Relaxed crystal structures

AlCmO3 (R-3c), relaxed in r2SCAN:
{"group": "R-3c", "cell": {"a": 5.333, "c": 12.881}, "sites": [["Cm", "6a", 0, 0, 0.25], ["Al", "6b", 0, 0, 0], ["O", "18e", 0.5556, 0, 0.25]]}

AcCmO3 (P3m1), relaxed in r2SCAN:
{"group": "P3m1", "cell": {"a": 3.962, "c": 6.14}, "sites": [["Ac", "1b", "1/3", "2/3", 0.27], ["Cm", "1c", "2/3", "1/3", 0.781], ["O", "1a", 0, 0, 0.0477], ["O", "1b", "1/3", "2/3", 0.7104], ["O", "1c", "2/3", "1/3", 0.4157]]}

LuCmO3 (R3c), relaxed in r2SCAN:
{"group": "R3c", "cell": {"a": 5.828, "c": 14.92}, "sites": [["Cm", "6a", 0, 0, 0.29], ["Lu", "6a", 0, 0, 0.0119], ["O", "18b", 0.0602, 0.3618, 0.0766]]}

LuBO3 (R-3c), relaxed in PBEsol:
{"group": "R-3c", "cell": {"a": 4.91, "c": 16.075}, "sites": [["Lu", "6b", 0, 0, 0], ["B", "6a", 0, 0, 0.25], ["O", "18e", 0.2815, 0, 0.25]]}

GdAlO3 (R-3c), relaxed in r2SCAN:
{"group": "R-3c", "cell": {"a": 5.29, "c": 12.739}, "sites": [["Gd", "6a", 0, 0, 0.25], ["Al", "6b", 0, 0, 0], ["O", "18e", 0.5653, 0, 0.25]]}
